Relaxed structures: Fm-3m Al(100) on Fm-3m TiC(100)

9 cells of Al(100) on 8 of TiC(100), with [01-1] along [001]; the film is strained by +2.5% and +2.5% in the plane and −2.5% along its normal. The learned potential PET-MAD placed the film on the substrate, for up to three pairs of terminations. DFT then relaxed up to 6 Å on each side of the interface, with the rest of the substrate held and the rest of the film rigid, and the same atoms of each slab alone.

The interface (Al54C48Ti48), relaxed in r2SCAN+rVV10:
150
Lattice="6.1178 6.1178 0 -6.1178 6.1178 0 0 0 35.84" pbc="T T F"
C -0.001 0 6.58
C -3.06 3.059 6.58
C -0.001 3.059 6.58
C 3.058 3.059 6.58
C -3.06 6.118 6.58
C -0.001 6.118 6.58
C 3.058 6.118 6.58
C -0.001 9.177 6.58
Ti -1.531 1.53 6.681
Ti 1.528 1.53 6.681
Ti -4.59 4.589 6.681
Ti -1.531 4.589 6.681
Ti 1.528 4.589 6.681
Ti 4.587 4.589 6.681
Ti -1.531 7.648 6.681
Ti 1.528 7.648 6.681
Ti -0.001 0.002 8.77
C 1.528 1.529 8.753
Ti -3.06 3.061 8.77
Ti -0.001 3.061 8.77
Ti 3.058 3.061 8.77
C -1.531 4.588 8.753
C 1.528 4.588 8.753
C 4.587 4.588 8.753
Ti -3.06 6.12 8.77
Ti -0.001 6.12 8.77
Ti 3.058 6.12 8.77
C -1.531 7.647 8.753
C 1.528 7.647 8.753
C 4.587 7.647 8.753
Ti -0.001 9.178 8.77
C 1.528 10.706 8.753
C 0 -0.001 10.907
Ti -1.53 1.532 10.914
Ti 1.528 1.532 10.914
C -3.059 3.058 10.907
C 0 3.058 10.907
C 3.059 3.058 10.907
Ti -4.589 4.591 10.914
Ti -1.53 4.591 10.914
Ti 1.528 4.591 10.914
Ti 4.587 4.591 10.914
C -3.059 6.117 10.907
C 0 6.117 10.907
C 3.058 6.117 10.907
Ti -1.53 7.65 10.914
Ti 1.528 7.649 10.914
C 0 9.176 10.907
Ti -3.059 3.06 13.043
Ti 0 0.001 13.051
C -1.532 1.532 13.086
C 1.529 1.531 13.081
Ti -0.001 3.06 13.051
Ti 3.058 3.06 13.059
C -4.587 4.588 13.086
C -1.532 4.588 13.086
C 1.529 4.589 13.081
C 4.588 4.589 13.081
Ti -3.059 6.118 13.051
Ti -0.001 6.119 13.051
Ti 3.058 6.119 13.051
C -1.53 7.648 13.081
C 1.531 7.65 13.086
Ti 0 9.178 13.051
C -0.001 0.001 15.246
Ti -1.537 1.537 15.177
Ti 1.529 1.53 15.189
C -0.009 3.059 15.238
Ti -4.582 4.582 15.177
Ti -1.537 4.582 15.178
Ti 1.528 4.589 15.189
Ti 4.588 4.589 15.189
C -3.059 6.11 15.238
C 0 6.119 15.246
C 3.058 6.127 15.238
Ti -1.53 7.647 15.189
Ti 1.536 7.655 15.177
C 0.008 9.177 15.238
C -3.06 3.06 15.264
C 3.058 3.06 15.256
Ti -0.001 0.001 17.266
Ti -3.059 3.06 17.321
Ti 0.022 3.06 17.265
Ti -3.059 6.141 17.265
Ti 0 6.119 17.266
Ti 3.058 6.096 17.265
Ti -0.023 9.178 17.265
Ti 3.058 3.059 17.35
C 1.516 1.517 17.462
C 1.516 4.602 17.463
C 4.601 4.602 17.463
C -1.517 7.635 17.463
C -1.544 1.544 17.633
C -4.575 4.575 17.63
C -1.544 4.575 17.63
C 1.543 7.662 17.632
Al 1.214 4.901 19.445
Al -4.901 7.332 19.444
Al -1.216 7.331 19.444
Al -1.214 11.019 19.445
Al -1.152 3.057 19.529
Al -3.058 4.965 19.529
Al 3.058 7.269 19.529
Al 1.152 9.176 19.529
Al 3.059 3.058 20.083
Al -0.998 0.998 21.377
Al -5.117 5.117 21.378
Al -0.999 5.117 21.378
Al 0.999 7.116 21.377
Al -3.058 3.058 21.5
Al 0.9 3.057 21.508
Al 3.059 5.218 21.507
Al -3.058 7.016 21.509
Al -0.899 9.175 21.508
Al 1.016 5.101 23.348
Al -5.101 7.132 23.348
Al -1.015 7.132 23.348
Al -3.058 9.176 23.285
Al -1.015 11.218 23.348
Al -1.044 3.058 23.357
Al -3.058 5.072 23.357
Al 3.059 7.161 23.356
Al 1.045 9.175 23.357
Al -1.019 1.018 25.342
Al -3.058 3.057 25.342
Al 1.021 3.057 25.342
Al -5.097 5.097 25.342
Al -1.019 5.097 25.342
Al 3.06 5.097 25.342
Al -3.058 7.136 25.342
Al 1.02 7.136 25.342
Al -1.019 9.175 25.342
Al -1.017 3.057 27.313
Al -3.056 5.096 27.313
Al 1.022 5.096 27.313
Al -5.096 7.136 27.313
Al -1.017 7.136 27.313
Al 3.062 7.136 27.313
Al -3.056 9.175 27.313
Al 1.022 9.175 27.313
Al -1.017 11.214 27.313
Al -1.017 1.017 29.303
Al -3.056 3.056 29.303
Al 1.022 3.056 29.303
Al -5.096 5.095 29.303
Al -1.017 5.095 29.303
Al 3.062 5.095 29.303
Al -3.056 7.135 29.303
Al 1.022 7.135 29.303
Al -1.017 9.174 29.303

The strained slab of Fm-3m Al(100) alone (Al54), relaxed in r2SCAN+rVV10:
54
Lattice="6.1178 6.1178 0 -6.1178 6.1178 0 0 0 23.04" pbc="T T F"
Al -1.016 3.06 6.601
Al -3.056 5.099 6.601
Al 1.023 5.099 6.601
Al -5.095 7.138 6.601
Al -1.016 7.138 6.601
Al 3.062 7.138 6.601
Al -3.056 9.177 6.601
Al 1.023 9.177 6.601
Al -1.016 11.217 6.601
Al -1.017 1.02 8.544
Al -3.056 3.06 8.544
Al 1.023 3.06 8.544
Al -5.095 5.099 8.544
Al -1.017 5.099 8.544
Al 3.062 5.099 8.544
Al -3.056 7.138 8.544
Al 1.023 7.138 8.544
Al -1.017 9.177 8.544
Al -1.017 3.06 10.448
Al -3.056 5.099 10.448
Al 1.022 5.099 10.448
Al -5.095 7.138 10.448
Al -1.017 7.138 10.448
Al 3.062 7.138 10.448
Al -3.056 9.178 10.448
Al 1.022 9.178 10.448
Al -1.017 11.217 10.448
Al -1.017 1.021 12.508
Al -3.057 3.06 12.508
Al 1.022 3.06 12.508
Al -5.096 5.099 12.508
Al -1.017 5.099 12.508
Al 3.061 5.099 12.508
Al -3.057 7.139 12.508
Al 1.022 7.139 12.508
Al -1.017 9.178 12.508
Al -1.016 3.06 14.478
Al -3.055 5.099 14.478
Al 1.024 5.099 14.478
Al -5.094 7.138 14.478
Al -1.016 7.138 14.478
Al 3.063 7.138 14.478
Al -3.055 9.177 14.478
Al 1.024 9.177 14.478
Al -1.016 11.217 14.478
Al -1.015 1.019 16.468
Al -3.055 3.059 16.468
Al 1.024 3.059 16.468
Al -5.094 5.098 16.468
Al -1.015 5.098 16.468
Al 3.063 5.098 16.468
Al -3.055 7.137 16.468
Al 1.024 7.137 16.468
Al -1.015 9.176 16.468
